Relaxed structures from a DFT study of these cases:
- an O vacancy near the interface of amorphous Al2O3 on amorphous InGaZn4O7
- an O vacancy with added H near the interface of amorphous Al2O3 on amorphous InGaZn4O7

They can include metastable forms and reference structures, such as a clean host or a free molecule. Learned potentials proposed many of the starting structures, and made any amorphous part.

A periodic cell (Al52Ga11HIn11O154Zn44, charge +1), relaxed in r2SCAN:
273
Lattice="11 0 0 0 11 0 0 0 25.5228" pbc="T T T"
O 2.165 0.335 0.011
Al 3.609 1.351 0.082
Zn 3.57 4.323 0.141
O 8.559 7.831 0.148
Zn 0.432 1.18 0.177
O 5.494 3.79 0.163
Al 0.452 4.56 0.206
Zn 2.325 7.062 0.421
Zn 5.127 8.676 0.422
Ga 6.641 0.546 0.514
Zn 10.52 7.983 0.493
In 7.715 5.879 0.597
O 6.984 9.768 0.568
O 3.236 8.895 0.782
Zn 8.694 2.294 1.423
O 3.141 5.697 1.395
O 6.107 7.218 1.423
O 3.97 1.894 1.726
O 10.45 1.528 1.863
O 0.465 4.356 1.938
O 7.867 4.036 1.953
O 0.972 7.614 2.047
O 6.923 1.398 2.123
In 7.795 8.483 2.107
In 5.766 3.22 2.279
Zn 4.594 6.548 2.41
O 8.818 6.606 2.502
Zn 1.552 5.767 2.652
Zn 2.434 8.931 2.663
O 9.604 9.35 2.949
Zn 10.78 10.903 2.863
Ga 3.105 0.957 3.091
Zn 0.457 2.789 3.108
O 1.728 10.69 3.064
O 4.916 4.883 3.338
Zn 10.555 7.67 3.51
O 3.861 7.925 3.625
O 7.009 9.598 3.646
In 8.914 4.864 3.657
O 4.475 10.995 3.836
Zn 6.372 0.655 3.872
O 2.232 2.404 3.892
O 5.6 2.537 4.374
O 10.275 3.483 4.544
O 2.052 5.499 4.501
Zn 5.33 8.97 4.464
Ga 8.684 9.998 4.61
In 3.475 3.836 4.707
O 10.314 0.142 4.829
O 0.976 8.365 4.832
Zn 5.747 5.767 4.879
O 9.982 6.333 5.034
Zn 2.683 7.337 5.109
O 7.584 5.041 5.29
Zn 1.051 10.303 5.285
O 7.705 0.412 5.389
O 6.38 7.405 5.577
Zn 4.341 0.516 5.72
In 0.418 4.842 5.723
O 8.95 8.648 5.825
Ga 8.149 6.885 5.946
Zn 9.436 1.457 6.01
O 4.691 4.653 6.125
O 2.494 0.245 6.199
In 6.503 3.241 6.197
O 5.105 9.759 6.223
In 10.788 7.935 6.595
O 1.855 3.589 6.655
O 3.31 7.745 6.866
Zn 6.677 10.787 6.945
O 5.445 1.464 7.041
Zn 1.569 1.659 7.019
O 8.263 2.49 7.144
Zn 5.399 8.166 7.286
O 0.613 6.16 7.425
O 0.802 9.523 7.411
Zn 2.869 9.61 7.434
O 10.755 1.481 7.602
O 8.773 6.887 7.749
Zn 4.717 5.1 8.016
O 6.293 4.033 8.217
Zn 2.383 6.79 8.232
O 6.792 9.584 8.443
Ga 2.002 3.843 8.517
O 5.623 6.747 8.55
Zn 4.278 1.199 8.578
Zn 9.764 2.881 8.558
Zn 0.092 10.834 8.639
Zn 7.044 2.353 8.8
O 2.603 2.131 8.888
Zn 7.33 5.628 8.871
Zn 10.267 5.729 8.937
O 3.894 10.313 8.935
O 3.139 5.128 9.137
In 8.4 8.5 9.192
O 8.822 4.474 9.346
O 0.422 4.011 9.408
O 9.556 10.153 9.691
O 2.354 7.756 9.839
O 5.728 1.396 9.931
O 8.602 2.045 10.068
Zn 5.722 10.225 10.078
O 10.429 7.17 10.23
O 1.199 10.976 10.251
O 7.543 7.069 10.437
Zn 5.543 7.281 10.405
In 2.872 9.615 10.697
Ga 8.586 0.376 10.82
In 2.168 1.709 10.976
Ga 1.074 7.282 11.039
Ga 8.444 3.686 11.103
Zn 3.472 5.117 11.223
O 6.619 3.912 11.327
O 4.783 8.841 11.254
O 7.211 10.344 11.335
Ga 5.433 2.477 11.38
Zn 0.425 4.405 11.371
Zn 10.82 10.015 11.416
O 3.73 3.196 11.534
Zn 8.991 6.944 11.746
O 3.503 0.324 11.811
O 9.625 4.949 11.835
O 4.942 6.141 11.943
O 1.704 5.787 12.028
O 1.202 8.818 12.043
O 9.788 0.427 12.198
O 0.737 2.668 12.152
O 9.402 8.643 12.651
Zn 6.477 5.306 12.752
O 8.454 2.645 12.865
Zn 4.737 7.839 12.982
Zn 7.75 9.581 13.021
O 5.648 1.622 13.114
Ga 10.188 1.998 13.13
Al 4.133 0.537 13.414
O 8.001 6.226 13.602
Zn 0.013 8.582 13.684
Zn 9.668 5.281 13.786
O 3.007 7.531 13.867
Zn 4.298 3.28 14
Al 1.997 6.078 14.001
Ga 7.109 2.432 14.095
Zn 1.578 2.682 14.135
O 6.332 8.31 14.112
O 2.709 4.436 14.212
O 0.217 6.663 14.218
O 3.205 1.669 14.289
O 6.171 4.077 14.311
O 4.222 9.981 14.324
O 0.215 1.246 14.407
O 10.508 3.713 14.373
O 7.199 10.627 14.598
O 1.231 9.615 14.838
Al 2.855 8.917 14.93
Al 7.572 7.305 14.957
Al 5.778 9.752 15.245
Al 0.363 10.995 15.544
O 7.781 1.893 15.747
O 9.039 7.823 15.829
O 9.704 10.425 15.941
Al 8.12 0.188 15.958
Al 5.874 4.766 16.033
O 4.343 5.704 15.994
O 1.819 6.017 15.991
Al 0.171 6.701 16.043
O 4.565 3.253 16.126
Al 10.726 3.763 16.092
Al 2.956 4.434 16.119
O 1.47 3.262 16.241
O 6.856 6.355 16.243
O 5.296 0.156 16.541
O 10.066 5.412 16.554
O 3.177 8.404 16.58
O 6.343 8.901 16.705
Al 9.722 8.967 16.948
O 7.354 4.137 16.969
O 0.893 0.521 17.059
Al 4.802 1.785 17.066
O 0.314 8.179 17.066
O 9.832 2.843 17.229
Al 3.475 6.499 17.378
Al 1.582 2 17.504
Al 7.93 2.527 17.517
Al 8.468 5.412 17.469
O 7.711 0.03 17.708
Al 6.381 7.474 17.796
Al 1.907 8.641 17.808
O 3.255 1.551 17.925
O 3.057 4.721 17.914
Al 6.049 10.252 17.967
O 6.116 2.326 18.189
O 4.987 6.569 18.418
O 7.743 6.629 18.572
O 2.402 7.197 18.633
O 9.456 9.434 18.646
O 2.19 10.017 18.827
O 1.06 2.946 18.905
O 9.126 4.59 19.039
O 8.757 1.915 19.099
Al 10.16 3.099 19.078
O 5.926 8.83 19.091
Al 8.909 0.147 19.213
Al 3.29 0.338 19.215
O 5.047 0.139 19.307
Al 2.443 4.167 19.435
Al 5.674 3.102 19.688
O 6.393 4.689 20.017
Al 9.974 8.487 20.027
O 3.867 3.105 20.147
O 1.118 5.298 20.078
Al 8.15 5.635 20.097
Al 5.16 5.946 20.053
O 10.657 0.257 20.241
O 0.7 8.393 20.163
Al 1.986 6.965 20.343
Al 1.153 10.131 20.404
O 9.36 6.957 20.451
O 7.708 10.83 20.524
O 3.54 5.591 20.622
Al 4.974 8.65 20.585
Al 6.057 0.343 20.823
O 2.439 0.39 20.77
O 10.517 3.072 20.935
O 3.245 8.308 21.04
O 5.881 2.072 21.125
O 5.765 7.161 21.219
Al 0.506 4.436 21.458
Al 10.715 1.45 21.617
O 9.431 9.193 21.579
O 5.252 10.002 21.661
Al 4.281 2.595 21.855
O 8.196 5.601 21.954
Al 8.96 7.346 22.143
O 2.097 3.875 22.194
O 1.79 6.557 22.234
Al 8.367 10.513 22.183
O 0.926 10.035 22.341
Al 3.28 5.329 22.412
Al 2.339 0.269 22.548
O 9.21 1.15 22.484
O 3.932 1.131 22.78
O 4.653 4.071 22.838
Al 2.9 8.034 22.809
O 1.072 1.572 22.852
O 10.603 4.909 22.92
O 6.816 0.333 23.003
O 7.579 7.936 23.021
Al 5.918 7.208 23.107
Al 8.833 4.621 23.209
O 4.128 6.761 23.231
O 10.376 7.566 23.218
O 7.52 3.383 23.413
Al 10.58 9.35 23.363
Al 5.049 10.569 23.396
O 3.212 9.821 23.506
Al 7.902 1.656 23.555
Al 0.639 6.388 23.714
Al 1.582 3.108 23.772
O 8.933 9.98 23.854
Al 5.991 4.21 24.03
O 5.7 8.867 24.094
O 6.476 5.873 24.236
O 1.844 7.849 24.296
O 1.819 4.949 24.496
Al 7.666 8.932 24.531
O 2.98 2.729 24.785
H 8.858 4.916 24.894
O 0.182 2.981 24.959
Al 2.106 9.605 25.037
O 5.037 0.43 25.093
O 0.267 9.632 25.084
O 8.039 1.49 25.278
O 10.925 6.188 25.403

A periodic cell (Al52Ga11HIn11O154Zn44, net moment 1 μB), relaxed in r2SCAN:
273
Lattice="11 0 0 0 11 0 0 0 25.5228" pbc="T T T"
Al 3.603 1.342 0.037
Zn 3.533 4.402 0.059
Zn 0.524 1.286 0.213
O 5.496 3.922 0.17
O 8.525 7.703 0.156
Al 10.738 4.543 0.369
Zn 2.19 7.007 0.436
Zn 5.044 8.66 0.372
Ga 6.627 0.485 0.526
Zn 10.471 7.912 0.485
O 7.011 9.72 0.572
In 7.411 5.833 0.735
O 3.169 8.858 0.791
O 2.943 5.601 1.44
O 5.92 7.241 1.429
Zn 8.625 2.214 1.488
O 3.956 1.851 1.69
O 10.433 1.519 1.837
O 7.787 3.963 1.94
O 6.868 1.351 2.131
O 10.851 4.446 2.128
O 0.851 7.585 2.08
In 7.726 8.453 2.135
In 5.687 3.181 2.284
Zn 4.408 6.516 2.417
O 8.523 6.533 2.524
Zn 1.338 5.683 2.635
Zn 2.364 8.907 2.665
Zn 10.749 10.859 2.829
O 9.547 9.323 2.947
O 1.687 10.685 2.979
Ga 3.055 0.95 3.063
Zn 0.33 2.736 3.198
O 4.868 4.872 3.318
In 8.92 4.794 3.623
Zn 10.537 7.716 3.598
O 3.78 7.916 3.643
O 6.956 9.597 3.66
O 2.168 2.433 3.8
O 4.415 10.981 3.824
Zn 6.321 0.631 3.882
O 5.516 2.514 4.384
O 1.947 5.468 4.473
Zn 5.26 8.966 4.457
Ga 8.65 10.015 4.612
O 10.178 3.344 4.697
In 3.417 3.84 4.713
O 10.287 0.151 4.791
Zn 5.743 5.758 4.831
O 0.947 8.387 4.878
O 9.95 6.302 4.975
Zn 2.614 7.293 5.117
O 7.566 5.012 5.269
Zn 0.986 10.322 5.344
O 7.685 0.44 5.371
O 6.364 7.396 5.561
Zn 4.32 0.556 5.697
In 0.359 4.81 5.767
O 8.944 8.636 5.794
Zn 9.446 1.591 5.908
Ga 8.14 6.863 5.898
O 4.672 4.674 6.104
O 2.474 0.265 6.181
In 6.474 3.251 6.189
O 5.065 9.774 6.222
In 10.757 7.949 6.647
O 1.878 3.593 6.657
O 3.297 7.735 6.855
Zn 6.658 10.813 6.928
O 5.423 1.475 7.042
Zn 1.561 1.672 7.033
O 8.225 2.478 7.151
Zn 5.396 8.159 7.251
O 0.602 6.17 7.436
O 0.799 9.546 7.423
Zn 2.9 9.621 7.392
O 10.74 1.498 7.581
O 8.771 6.89 7.721
Zn 4.705 5.127 7.988
O 6.271 4.043 8.223
Zn 2.377 6.8 8.237
O 6.78 9.61 8.43
Zn 9.735 2.886 8.53
Ga 2.007 3.852 8.523
O 5.625 6.764 8.544
Zn 4.267 1.205 8.578
Zn 0.076 10.865 8.637
Zn 7.026 2.352 8.79
O 2.599 2.139 8.908
Zn 7.324 5.63 8.851
Zn 10.272 5.726 8.945
O 3.885 10.32 8.933
O 3.146 5.136 9.149
In 8.381 8.508 9.154
O 8.817 4.482 9.345
O 0.428 4.015 9.419
O 9.548 10.15 9.693
O 5.719 1.403 9.936
O 2.372 7.748 9.857
O 8.598 2.052 10.072
Zn 5.72 10.234 10.072
O 10.446 7.162 10.242
O 1.188 10.983 10.256
O 7.549 7.084 10.428
Zn 5.546 7.29 10.399
In 2.867 9.624 10.687
Ga 8.585 0.381 10.817
In 2.166 1.714 10.983
Ga 8.45 3.691 11.099
Ga 1.088 7.277 11.052
Zn 3.485 5.124 11.215
O 6.628 3.914 11.344
O 4.783 8.851 11.251
O 7.202 10.365 11.343
Ga 5.438 2.484 11.384
Zn 0.433 4.41 11.374
Zn 10.811 10 11.404
O 3.739 3.204 11.565
Zn 8.998 6.955 11.733
O 3.497 0.327 11.819
O 9.63 4.952 11.839
O 4.955 6.149 11.946
O 1.205 8.821 12.048
O 1.717 5.787 12.05
O 9.79 0.424 12.197
O 0.741 2.673 12.166
O 9.41 8.646 12.659
Zn 6.49 5.315 12.758
O 8.469 2.654 12.88
Zn 4.743 7.851 12.976
Zn 7.755 9.586 13.015
O 5.653 1.625 13.123
Ga 10.195 1.991 13.127
Al 4.133 0.546 13.418
O 8.014 6.234 13.611
Zn 0.025 8.591 13.688
Zn 9.683 5.292 13.788
O 3.021 7.54 13.879
Zn 4.304 3.287 13.992
Al 2.014 6.083 14.01
Ga 7.118 2.433 14.101
Zn 1.581 2.696 14.142
O 6.343 8.32 14.106
O 2.722 4.442 14.231
O 0.236 6.677 14.238
O 3.206 1.677 14.296
O 6.183 4.08 14.316
O 4.233 9.993 14.329
O 0.21 1.261 14.425
O 10.538 3.737 14.386
O 7.217 10.631 14.603
O 1.245 9.631 14.839
Al 2.867 8.93 14.936
Al 7.579 7.316 14.961
Al 5.79 9.76 15.243
Al 0.377 0.006 15.555
O 7.798 1.893 15.754
O 9.037 7.836 15.847
Al 8.135 0.186 15.966
Al 5.892 4.771 16.035
O 4.358 5.705 16.005
O 1.845 6.025 16.007
O 9.722 10.43 15.956
O 4.585 3.256 16.136
Al 10.754 3.774 16.104
Al 2.978 4.433 16.135
Al 0.205 6.71 16.061
O 6.851 6.364 16.237
O 1.492 3.266 16.263
O 5.319 0.166 16.547
O 10.099 5.423 16.575
O 3.19 8.429 16.588
O 6.341 8.9 16.699
O 7.383 4.147 16.966
Al 9.736 8.972 16.962
O 0.911 0.531 17.069
Al 4.824 1.791 17.081
O 0.334 8.195 17.073
O 9.851 2.854 17.235
Al 3.491 6.5 17.387
Al 1.608 2.005 17.529
Al 7.952 2.534 17.513
Al 8.508 5.403 17.485
O 7.731 0.016 17.715
Al 6.403 7.468 17.791
Al 1.928 8.666 17.824
O 3.279 1.547 17.939
O 3.077 4.725 17.929
Al 6.068 10.252 17.966
O 6.153 2.329 18.193
O 5.005 6.573 18.434
O 7.766 6.618 18.564
O 2.416 7.207 18.627
O 9.481 9.438 18.664
O 2.216 10.04 18.849
O 1.082 2.939 18.936
O 8.771 1.907 19.094
Al 10.178 3.085 19.085
O 9.153 4.586 19.055
O 5.983 8.832 19.084
Al 8.929 0.144 19.226
O 5.079 0.138 19.325
Al 3.32 0.356 19.252
Al 2.507 4.183 19.477
Al 5.729 3.092 19.705
O 6.437 4.689 20.034
O 3.932 3.091 20.11
O 1.132 5.301 20.061
Al 8.172 5.635 20.104
Al 5.177 5.93 20.068
Al 10.005 8.503 20.05
O 0.729 8.413 20.165
O 10.673 0.257 20.264
Al 2.021 6.966 20.334
Al 1.18 10.146 20.428
O 9.35 6.984 20.451
O 3.563 5.566 20.643
Al 5.035 8.643 20.569
O 7.751 10.812 20.554
Al 6.098 0.342 20.846
O 2.449 0.417 20.805
O 10.493 3.046 20.946
O 3.312 8.323 20.994
O 5.91 2.068 21.147
O 5.841 7.151 21.191
Al 0.565 4.363 21.404
O 9.504 9.182 21.632
Al 10.732 1.434 21.658
O 5.3 9.986 21.662
Al 4.265 2.614 21.846
O 2.168 3.762 22.045
O 8.323 5.551 21.978
O 1.829 6.631 22.148
Al 9.016 7.31 22.164
Al 8.395 10.48 22.222
O 0.938 10.066 22.378
O 9.232 1.125 22.529
Al 3.266 5.319 22.513
Al 2.339 0.31 22.599
O 3.953 1.143 22.791
O 4.715 4.065 22.825
Al 2.976 8.048 22.767
O 1.056 1.619 22.918
O 10.753 4.815 22.941
O 6.835 0.321 23.011
O 7.621 7.932 22.994
Al 5.971 7.209 23.079
Al 8.969 4.545 23.202
O 4.211 6.794 23.184
O 10.423 7.485 23.255
Al 10.603 9.299 23.38
Al 5.066 10.556 23.388
O 7.606 3.381 23.466
O 3.254 9.819 23.488
Al 7.914 1.63 23.584
Al 0.806 6.362 23.666
Al 1.626 3.241 23.765
O 8.952 9.935 23.891
Al 6.035 4.21 24.011
O 2.226 5.074 24.096
O 5.745 8.852 24.094
O 6.588 5.859 24.213
O 1.924 7.838 24.247
Al 7.688 8.872 24.555
O 2.988 2.744 24.781
H 9.137 4.73 25.012
Al 2.098 9.561 25.009
O 5.036 0.397 25.089
O 0.311 3.124 25.061
O 0.274 9.518 25.096
O 8.015 1.455 25.302
O 2.155 0.324 25.429
O 0.233 6.127 25.404

A periodic cell (Al52Ga11HIn11O154Zn44, charge +1), relaxed in r2SCAN:
273
Lattice="11 0 0 0 11 0 0 0 25.5228" pbc="T T T"
Al 3.611 1.326 0.036
Zn 3.674 4.445 0.001
O 5.747 4 0.178
O 8.941 4.353 0.25
O 8.539 7.683 0.174
Zn 0.52 1.321 0.26
Zn 5.029 8.755 0.343
Zn 2.202 6.998 0.424
Zn 10.501 7.878 0.45
Al 10.745 4.494 0.46
Ga 6.682 0.485 0.566
In 7.312 5.848 0.568
O 7.049 9.72 0.602
O 3.154 8.899 0.778
O 5.861 7.293 1.318
O 3.059 5.615 1.38
O 3.898 1.832 1.705
Zn 8.627 2.35 1.767
O 10.464 1.461 1.886
O 0.915 7.532 2.088
In 7.719 8.309 2.142
O 6.811 1.394 2.17
O 0.094 4.377 2.18
In 5.545 3.096 2.357
Zn 4.488 6.505 2.407
O 8.107 6.205 2.496
Zn 1.487 5.631 2.627
Zn 2.413 8.866 2.653
Zn 10.728 10.763 2.795
O 9.575 9.165 2.929
O 1.685 10.618 3.04
Ga 3.045 0.895 3.106
Zn 0.349 2.694 3.247
O 4.885 4.838 3.322
In 8.757 4.461 3.606
Zn 10.631 7.63 3.635
O 3.816 7.873 3.647
O 6.993 9.538 3.63
O 4.434 10.92 3.798
Zn 6.334 0.557 3.892
O 2.196 2.37 3.87
O 5.386 2.453 4.46
O 2.012 5.442 4.495
Zn 5.306 8.908 4.455
Ga 8.669 9.938 4.594
O 10.287 0.059 4.769
O 10.285 3.231 4.843
In 3.413 3.784 4.803
Zn 5.788 5.703 4.831
O 9.895 6.178 4.835
O 0.974 8.313 4.932
Zn 2.668 7.256 5.133
O 7.698 0.381 5.345
Zn 1.025 10.277 5.287
O 7.572 4.919 5.365
O 6.418 7.347 5.537
Zn 4.344 0.513 5.686
In 0.365 4.81 5.717
O 8.982 8.556 5.76
Zn 9.476 1.551 5.892
Ga 8.197 6.771 5.857
O 4.69 4.67 6.126
O 2.489 0.23 6.168
In 6.458 3.202 6.235
O 5.106 9.737 6.202
O 1.897 3.578 6.651
In 10.764 7.948 6.694
O 3.333 7.713 6.87
Zn 6.688 10.784 6.927
Zn 1.562 1.651 6.985
O 5.428 1.421 7.061
O 8.204 2.373 7.166
Zn 5.44 8.124 7.234
O 0.609 6.137 7.393
O 0.822 9.528 7.442
Zn 2.906 9.593 7.394
O 10.756 1.473 7.573
O 8.832 6.865 7.702
Zn 4.717 5.105 8.009
Zn 2.385 6.775 8.228
O 6.258 3.988 8.262
O 6.801 9.57 8.421
Zn 9.722 2.84 8.514
Ga 2.011 3.824 8.515
O 5.657 6.733 8.538
Zn 4.26 1.175 8.585
Zn 0.092 10.855 8.638
Zn 7.025 2.291 8.806
O 2.599 2.115 8.905
Zn 7.325 5.584 8.857
Zn 10.274 5.696 8.931
O 3.894 10.288 8.929
O 3.142 5.117 9.143
In 8.397 8.47 9.157
O 8.823 4.444 9.322
O 0.43 4.005 9.402
O 9.56 10.123 9.682
O 2.36 7.731 9.843
O 5.709 1.369 9.949
O 8.608 2.023 10.076
Zn 5.724 10.204 10.059
O 10.442 7.149 10.217
O 1.193 10.966 10.257
O 7.558 7.046 10.419
Zn 5.556 7.273 10.391
In 2.869 9.603 10.682
Ga 8.592 0.348 10.807
In 2.166 1.698 10.981
Ga 1.079 7.263 11.041
Ga 8.453 3.668 11.09
Zn 3.478 5.118 11.209
O 4.783 8.827 11.241
O 6.631 3.898 11.334
O 7.213 10.321 11.32
Ga 5.433 2.474 11.377
Zn 0.433 4.389 11.362
Zn 10.82 9.988 11.399
O 3.734 3.199 11.57
Zn 9.003 6.939 11.728
O 3.493 0.309 11.813
O 9.63 4.939 11.819
O 4.951 6.136 11.938
O 1.708 5.775 12.041
O 1.205 8.803 12.044
O 9.781 0.393 12.203
O 0.73 2.65 12.151
Zn 6.492 5.305 12.742
O 9.41 8.623 12.662
O 8.465 2.643 12.869
Zn 4.74 7.837 12.969
Zn 7.766 9.583 13.007
O 5.641 1.616 13.113
Ga 10.187 1.968 13.116
Al 4.12 0.546 13.411
O 8.017 6.222 13.598
Zn 0.028 8.598 13.689
Zn 9.693 5.286 13.768
O 3.017 7.538 13.876
Zn 4.274 3.293 13.968
Al 2.002 6.086 14.005
Ga 7.101 2.431 14.077
Zn 1.557 2.692 14.146
O 6.342 8.319 14.097
O 2.685 4.437 14.243
O 0.233 6.678 14.232
O 3.186 1.678 14.281
O 6.157 4.075 14.298
O 4.227 9.993 14.322
O 0.19 1.259 14.437
O 10.546 3.727 14.361
O 7.217 10.639 14.584
Al 7.59 7.319 14.936
Al 2.862 8.932 14.93
O 1.241 9.638 14.851
Al 5.791 9.769 15.217
Al 0.366 0.011 15.574
O 7.78 1.901 15.728
Al 8.137 0.199 15.944
O 9.037 7.828 15.856
Al 5.864 4.77 16.012
O 4.343 5.715 15.989
O 1.836 6.044 16.021
O 9.709 10.421 15.956
O 4.547 3.265 16.121
Al 10.72 3.764 16.081
Al 2.955 4.435 16.138
Al 0.183 6.716 16.055
O 6.864 6.359 16.215
O 1.452 3.283 16.315
O 5.292 0.183 16.535
O 10.067 5.416 16.524
O 3.182 8.432 16.585
O 6.367 8.938 16.678
O 7.347 4.146 16.954
Al 9.721 8.975 16.982
O 0.861 0.554 17.098
Al 4.773 1.803 17.067
O 0.318 8.197 17.082
O 9.809 2.842 17.211
Al 8.45 5.452 17.39
Al 3.465 6.529 17.355
Al 7.899 2.521 17.49
Al 1.539 2.028 17.591
O 7.73 0.087 17.709
Al 6.385 7.512 17.763
Al 1.913 8.677 17.818
O 3.076 4.737 17.927
Al 6.066 10.292 17.944
O 3.231 1.579 17.952
O 6.116 2.333 18.171
O 4.99 6.619 18.399
O 7.768 6.679 18.505
O 2.405 7.222 18.627
O 9.476 9.482 18.683
O 2.204 10.052 18.843
O 0.972 2.932 19.037
Al 10.112 3.138 19.022
O 9.154 4.651 19.002
O 8.733 1.969 19.127
O 5.978 8.871 19.06
Al 8.931 0.193 19.23
Al 3.311 0.367 19.24
O 5.068 0.16 19.308
Al 2.578 4.251 19.502
Al 5.722 3.119 19.677
O 6.426 4.725 19.958
Al 8.148 5.71 20.007
Al 5.182 5.974 20.026
O 3.937 3.106 20.098
O 1.158 5.311 20.053
Al 9.979 8.563 20.1
O 10.696 0.337 20.249
O 0.712 8.439 20.181
Al 2.009 7.016 20.334
Al 1.184 10.173 20.427
O 9.276 7.063 20.47
O 3.589 5.579 20.629
Al 5.038 8.686 20.553
O 7.759 10.859 20.564
O 2.469 0.429 20.802
Al 6.096 0.379 20.807
O 3.313 8.355 20.988
O 5.922 2.099 21.124
O 10.303 3.155 21.152
O 5.855 7.187 21.153
Al 0.685 4.367 21.409
Al 10.77 1.407 21.699
O 9.558 9.289 21.659
O 5.338 10.021 21.657
Al 4.271 2.632 21.84
O 8.337 5.424 21.828
O 2.256 3.751 22.037
O 1.846 6.631 22.138
Al 9.016 7.144 22.217
Al 8.382 10.493 22.235
Al 9.201 4.071 22.414
O 0.942 10.122 22.378
Al 3.319 5.352 22.511
Al 2.372 0.321 22.599
O 9.281 1.123 22.581
O 3.987 1.152 22.787
O 4.788 4.069 22.811
Al 2.978 8.067 22.765
O 1.109 1.669 22.89
O 10.8 4.833 22.891
Al 5.982 7.254 23.036
O 7.667 7.91 22.989
O 6.864 0.356 23.067
O 4.228 6.834 23.155
O 10.436 7.482 23.231
Al 10.579 9.308 23.342
O 7.814 3.34 23.401
Al 5.103 10.587 23.391
O 3.27 9.829 23.484
Al 8.001 1.57 23.703
Al 0.803 6.344 23.666
Al 1.705 3.258 23.803
Al 6.183 4.206 23.905
O 8.935 9.958 23.916
O 2.281 5.079 24.076
O 6.576 5.881 24.086
O 5.79 8.883 24.07
O 1.928 7.836 24.24
Al 7.703 8.869 24.574
O 3.12 2.776 24.771
Al 2.079 9.571 24.994
O 5.064 0.393 25.124
O 0.392 3.135 25.061
H 8.647 3.758 25.064
O 0.263 9.502 25.075
O 2.14 0.353 25.383
O 8.054 1.544 25.43
O 0.223 6.078 25.395
